Relaxed structures from a DFT study of In on Sn's site in SnO2 (P42/mnm)

They can include metastable forms and reference structures, such as a clean host or a free molecule. Learned potentials proposed many of the starting structures, and made any amorphous part.

A periodic cell (InO80Sn39, charge +1, net moment 2 μB), relaxed in HSEsol:
120
Lattice="9.4363 -4.7181 -6.3447 -4.7181 -9.4363 6.3447 -9.4363 4.7181 -6.3447" pbc="T T T"
O 0.932 -0.934 -11.048
O 1.445 -3.266 -9.537
O -1.402 -1.465 -9.537
O -3.314 1.471 -9.5
O -3.756 -0.935 -7.952
O -3.819 -5.636 -7.936
O -0.893 -3.809 -7.936
O 3.801 -3.792 -7.94
Sn -2.335 -2.389 -7.935
Sn 2.351 -2.347 -7.936
O 0.899 -0.901 -7.938
O -5.595 0.853 -7.914
O -3.239 -8.004 -6.344
O -1.439 -6.138 -6.344
O 3.276 -6.147 -6.345
Sn -4.726 -4.718 -6.344
Sn 0.02 -4.721 -6.344
Sn 4.712 -4.701 -6.344
O -3.265 -3.287 -6.344
O 1.442 -3.259 -6.344
O 6.172 -3.271 -6.344
O -6.135 -1.464 -6.345
O -1.434 -1.459 -6.345
Sn -4.651 -0.07 -6.344
Sn -0.001 -0.008 -6.344
O -8.003 1.47 -6.344
O -3.307 1.457 -6.344
O -0.933 -8.504 -4.757
O 3.81 -8.506 -4.761
Sn -2.365 -7.055 -4.767
Sn 2.367 -7.071 -4.759
Sn 7.074 -7.095 -4.77
O -3.819 -5.636 -4.753
O 0.929 -5.627 -4.752
O 5.65 -5.63 -4.773
O -5.637 -3.804 -4.76
O -0.893 -3.809 -4.753
Sn -7.073 -2.361 -4.759
Sn -2.335 -2.389 -4.754
Sn 2.351 -2.347 -4.753
O -8.503 -0.905 -4.766
O 0.899 -0.901 -4.751
O -5.596 0.852 -4.775
Sn -6.987 2.267 -4.761
Sn -7.118 -7.037 -4.741
O 3.801 -3.792 -4.749
O -3.756 -0.935 -4.737
O -5.696 -8.467 -4.632
O -1.461 -10.87 -3.195
Sn -0.014 -9.41 -3.176
Sn 4.706 -9.43 -3.175
O -3.275 -8.021 -3.188
O 1.44 -7.982 -3.173
O 6.172 -8.001 -3.177
O -1.454 -6.162 -3.17
O 3.287 -6.165 -3.17
O -6.205 -6.121 -3.152
Sn -9.45 -4.691 -3.168
Sn -4.73 -4.712 -3.169
Sn 0.004 -4.731 -3.167
Sn 4.741 -4.741 -3.186
O -7.997 -3.264 -3.171
O -3.264 -3.283 -3.167
O 1.445 -3.267 -3.152
O -1.402 -1.465 -3.152
O -10.89 -1.444 -3.175
O -6.149 -1.447 -3.174
Sn -9.432 -0.013 -3.178
Sn -4.695 -0.023 -3.158
O -3.314 1.471 -3.189
Sn -4.798 -9.361 -3.096
Sn 2.318 -11.755 -1.603
O 0.881 -10.332 -1.585
O -0.936 -8.512 -1.591
O 3.799 -8.522 -1.585
Sn -2.374 -7.074 -1.587
Sn 2.363 -7.079 -1.585
Sn -7.119 -7.044 -1.576
O -3.826 -5.65 -1.59
O -8.568 -5.621 -1.578
O 0.933 -5.624 -1.578
O -10.369 -3.786 -1.587
O -5.627 -3.788 -1.583
O -0.908 -3.812 -1.588
Sn 2.449 -2.451 -1.583
Sn -7.069 -2.353 -1.585
Sn -2.362 -2.376 -1.574
Sn -11.801 -2.337 -1.577
O -8.507 -0.909 -1.592
O -3.786 -0.912 -1.571
O 0.932 -0.934 -1.64
O -5.676 -8.488 -1.529
In 4.535 -13.974 0
O -1.464 -10.863 0
O 3.272 -10.893 0
Sn -0.025 -9.41 0
O -3.283 -7.995 0
O 1.434 -7.985 0
O -1.452 -6.165 0
O -10.918 -6.145 0
O -6.207 -6.124 0
Sn -9.456 -4.681 0
Sn -4.732 -4.724 0
Sn -0.01 -4.726 0
O -7.996 -3.26 0
O -3.277 -3.301 0
O -1.411 -1.5 0
O -5.676 -8.488 1.529
O 0.881 -10.332 1.586
O -0.936 -8.512 1.592
Sn -2.374 -7.074 1.588
Sn -7.119 -7.044 1.577
O -3.826 -5.65 1.59
O -8.567 -5.621 1.578
O -0.908 -3.812 1.588
Sn -4.798 -9.361 3.096
O -1.461 -10.869 3.195
O -3.275 -8.021 3.189
O -6.205 -6.121 3.153
O -5.696 -8.467 4.632

A periodic cell (InO80Sn39, net moment 1 μB), relaxed in HSEsol:
120
Lattice="9.4363 -4.7181 -6.3447 -4.7181 -9.4363 6.3447 -9.4363 4.7181 -6.3447" pbc="T T T"
O 0.922 -0.923 -11.05
O 1.461 -3.293 -9.511
O -1.447 -1.458 -9.513
Sn 0 -0.004 -9.514
O -3.316 1.467 -9.504
O -3.807 -5.625 -7.938
O -0.906 -3.81 -7.933
O 3.8 -3.796 -7.924
Sn -2.352 -2.378 -7.935
Sn 2.361 -2.356 -7.93
O -3.785 -0.934 -7.929
O 0.918 -0.921 -7.928
O -5.599 0.852 -7.929
O -3.229 -7.975 -6.366
Sn -0.001 -0.004 -6.366
O -8.002 1.461 -6.368
In -4.8 -9.355 -6.29
O 3.276 -6.155 -6.342
O -1.429 -6.138 -6.336
Sn -4.722 -4.722 -6.344
Sn 0.012 -4.715 -6.342
Sn 4.719 -4.71 -6.345
O -3.271 -3.281 -6.34
O 1.444 -3.265 -6.338
O 6.163 -3.271 -6.345
O -6.15 -1.453 -6.344
O -1.442 -1.451 -6.343
Sn -4.689 -0.033 -6.33
O -3.294 1.451 -6.349
O -0.917 -8.514 -4.757
O 3.795 -8.523 -4.761
Sn -2.367 -7.079 -4.765
Sn 2.36 -7.076 -4.759
Sn 7.092 -7.086 -4.768
O -3.811 -5.633 -4.755
O 0.93 -5.624 -4.752
O 5.645 -5.639 -4.773
O -5.634 -3.799 -4.761
O -0.899 -3.795 -4.754
Sn -7.076 -2.358 -4.76
Sn -2.347 -2.369 -4.756
Sn 2.35 -2.347 -4.753
O -8.516 -0.914 -4.768
O 0.896 -0.896 -4.756
O -5.645 0.918 -4.778
Sn -7.098 2.38 -4.756
Sn -7.094 -7.062 -4.745
O 3.799 -3.802 -4.748
O -3.785 -0.917 -4.738
O -5.686 -8.472 -4.642
O -1.427 -10.89 -3.167
Sn -0.009 -9.427 -3.17
Sn 4.711 -9.432 -3.177
O -3.27 -7.988 -3.166
O 1.44 -7.988 -3.172
O 6.161 -8 -3.183
O -1.443 -6.162 -3.177
O 3.286 -6.171 -3.173
O -6.202 -6.118 -3.157
Sn -9.431 -4.709 -3.169
Sn -4.727 -4.717 -3.172
Sn -0.003 -4.726 -3.17
Sn 4.748 -4.75 -3.186
O -7.99 -3.269 -3.172
O -3.271 -3.277 -3.176
O 1.444 -3.268 -3.157
O -1.413 -1.456 -3.158
O -10.882 -1.442 -3.178
O -6.164 -1.436 -3.177
Sn -9.425 -0.005 -3.174
Sn -4.734 0.017 -3.174
O -3.297 1.462 -3.187
O 0.951 -0.951 -1.674
Sn 2.349 -11.786 -1.594
O 0.91 -10.342 -1.584
O -5.641 -8.518 -1.583
O -0.92 -8.514 -1.583
O 3.8 -8.522 -1.585
Sn -7.087 -7.076 -1.588
Sn -2.366 -7.073 -1.59
Sn 2.362 -7.08 -1.586
O -8.541 -5.633 -1.58
O -3.813 -5.637 -1.588
O 0.929 -5.626 -1.584
O -10.351 -3.787 -1.597
O -5.626 -3.787 -1.586
O -0.923 -3.812 -1.593
Sn 2.455 -2.455 -1.587
Sn -7.07 -2.354 -1.586
Sn -2.383 -2.369 -1.579
Sn -11.788 -2.332 -1.579
O -8.515 -0.917 -1.585
O -3.814 -0.91 -1.595
O -1.45 -10.872 0.008
O 3.272 -10.884 0
Sn -0.007 -9.428 0
O -3.276 -7.994 0
O 1.44 -7.989 0
O -1.447 -6.163 -0.001
O -10.902 -6.15 -0.024
O -6.186 -6.144 -0.008
Sn -9.451 -4.697 -0.006
Sn -4.727 -4.725 0
Sn -0.006 -4.718 -0.005
O -7.995 -3.266 -0.002
O -3.288 -3.299 0.006
O -1.453 -1.497 -0.022
O -5.671 -8.489 1.524
O 0.902 -10.344 1.586
O -0.921 -8.52 1.591
Sn -2.362 -7.08 1.586
Sn -7.112 -7.046 1.574
O -3.819 -5.654 1.589
O -8.545 -5.617 1.577
O -0.907 -3.815 1.588
Sn -4.801 -9.354 3.102
O -1.45 -10.876 3.188
O -3.268 -8.018 3.186
O -6.182 -6.144 3.157
O -5.661 -8.498 4.682

A periodic cell (InO80Sn39, charge -1), relaxed in HSEsol:
120
Lattice="9.4363 -4.7181 -6.3447 -4.7181 -9.4363 6.3447 -9.4363 4.7181 -6.3447" pbc="T T T"
O 0.937 -0.939 -11.029
O 1.462 -3.299 -9.505
O -1.456 -1.45 -9.509
Sn 0 0 -9.521
O -3.303 1.462 -9.505
O -3.8 -5.622 -7.937
O -0.912 -3.796 -7.932
O 3.799 -3.805 -7.924
Sn -2.364 -2.358 -7.933
Sn 2.36 -2.357 -7.93
O -3.813 -0.915 -7.929
O 0.916 -0.916 -7.922
O -5.647 0.915 -7.928
O -3.228 -7.95 -6.344
O 3.275 -6.162 -6.345
O -1.423 -6.14 -6.345
Sn -4.718 -4.725 -6.345
Sn 0.004 -4.711 -6.345
Sn 4.726 -4.72 -6.345
O -3.277 -3.275 -6.344
O 1.446 -3.273 -6.344
O 6.159 -3.271 -6.344
O -6.165 -1.443 -6.345
O -1.45 -1.443 -6.345
Sn -4.727 0.006 -6.345
Sn 0 0 -6.345
O -7.992 1.441 -6.344
O -3.281 1.445 -6.344
O 3.797 -8.521 -4.759
Sn -7.067 -7.088 -4.752
Sn -2.356 -7.076 -4.764
Sn 2.359 -7.077 -4.759
Sn 7.073 -7.078 -4.764
O -3.8 -5.622 -4.752
O 0.921 -5.633 -4.759
O -5.634 -3.798 -4.761
O -0.912 -3.796 -4.757
O 3.799 -3.805 -4.766
Sn -7.078 -2.359 -4.759
Sn -2.364 -2.358 -4.756
Sn 2.36 -2.357 -4.759
O -8.522 -0.919 -4.761
O -3.813 -0.915 -4.76
O 0.917 -0.916 -4.767
O -5.647 0.915 -4.761
Sn -7.088 2.37 -4.752
O -5.656 -8.497 -4.684
O -0.902 -8.517 -4.75
O 5.619 -5.637 -4.749
O -1.416 -10.897 -3.16
Sn 0.008 -9.443 -3.171
Sn 4.714 -9.436 -3.174
O -3.263 -7.986 -3.164
O 1.446 -7.993 -3.171
O 6.155 -7.994 -3.175
O -1.437 -6.159 -3.175
O 3.271 -6.161 -3.171
O -6.181 -6.137 -3.16
Sn -9.428 -4.725 -3.174
Sn -4.722 -4.718 -3.17
Sn 0.003 -4.718 -3.174
Sn 4.709 -4.71 -3.171
O -7.99 -3.275 -3.173
O -3.282 -3.276 -3.17
O 1.462 -3.299 -3.184
O -10.874 -1.441 -3.17
O -6.165 -1.443 -3.173
O -1.456 -1.45 -3.18
Sn -9.433 0 -3.17
Sn -4.727 0.008 -3.174
Sn 0 0 -3.168
O -3.303 1.462 -3.184
O 0.937 -0.939 -1.66
Sn 2.369 -11.806 -1.592
O 0.928 -10.351 -1.583
O -5.635 -8.52 -1.578
O -0.906 -8.521 -1.584
O 3.803 -8.516 -1.584
Sn -7.079 -7.079 -1.586
Sn -2.355 -7.077 -1.588
Sn 2.359 -7.077 -1.586
O -8.518 -5.63 -1.579
O -3.807 -5.64 -1.587
O 0.915 -5.637 -1.584
O -10.338 -3.799 -1.595
O -5.64 -3.803 -1.585
O -0.919 -3.813 -1.592
Sn -11.792 -2.357 -1.581
Sn -7.078 -2.359 -1.585
Sn -2.363 -2.36 -1.581
Sn 2.348 -2.348 -1.592
O -8.516 -0.915 -1.585
O -3.817 -0.919 -1.595
O -1.438 -10.88 0
O 3.273 -10.877 0
Sn 0.008 -9.442 0
O -3.269 -7.993 0
O 1.446 -7.993 0
O -10.878 -6.164 0
O -6.165 -6.163 0
O -1.441 -6.161 0
Sn -9.445 -4.715 0
Sn -4.723 -4.725 0
Sn -0.001 -4.71 0
O -7.994 -3.274 0
O -3.296 -3.296 0
O -1.491 -1.486 0
In 0 0 0
O 0.928 -10.351 1.584
O -5.635 -8.52 1.578
O -0.906 -8.521 1.584
Sn -7.079 -7.079 1.586
Sn -2.355 -7.077 1.588
O -8.518 -5.63 1.579
O -3.807 -5.64 1.588
O -0.919 -3.813 1.593
O -1.416 -10.897 3.161
O -3.263 -7.986 3.165
O -6.181 -6.137 3.16
O -5.656 -8.497 4.685
